Relaxed structures from a DFT study of gaseous GaH3(AsH3); name: (arsine)trihydridogallium

They can include metastable forms and fragments. An ion may have rearranged or come apart. Learned potentials proposed many of the starting structures.

The neutral form of GaH3(AsH3) (1 As, 1 Ga and 6 H atoms, singlet), relaxed in ωB97X-D3(BJ):
8
pbc="F F F"
Ga 0.796 0.032 -1.288
H 1.017 -1.521 -1.402
H 1.974 0.925 -0.751
H -0.319 0.703 -2.172
As -0.573 -0.023 0.928
H -1.87 -0.781 0.984
H -1.07 1.262 1.529
H 0.045 -0.597 2.172

The cation of GaH3(AsH3) (1 As, 1 Ga and 6 H atoms, charge +1, doublet), relaxed in ωB97X-D3(BJ):
8
pbc="F F F"
Ga 0.423 0.264 -1.207
H -0.593 -0.752 -2.024
H 1.852 0.716 -1.501
H -1.027 0.734 -1.849
As -0.076 -0.162 1.187
H -1.468 -0.607 1.49
H 0.117 1.018 2.081
H 0.773 -1.211 1.824

The anion of GaH3(AsH3) (1 As, 1 Ga and 6 H atoms, charge -1, doublet), relaxed in ωB97X-D3(BJ):
8
pbc="F F F"
Ga 1.235 -0.554 0.339
H 1.207 -1.993 -0.385
H 0.784 -0.638 1.882
H 2.654 0.191 0.159
As -1.771 1.24 -1.066
H -1.928 1.541 0.415
H -2.274 -0.183 -0.893
H 0.092 0.395 -0.45
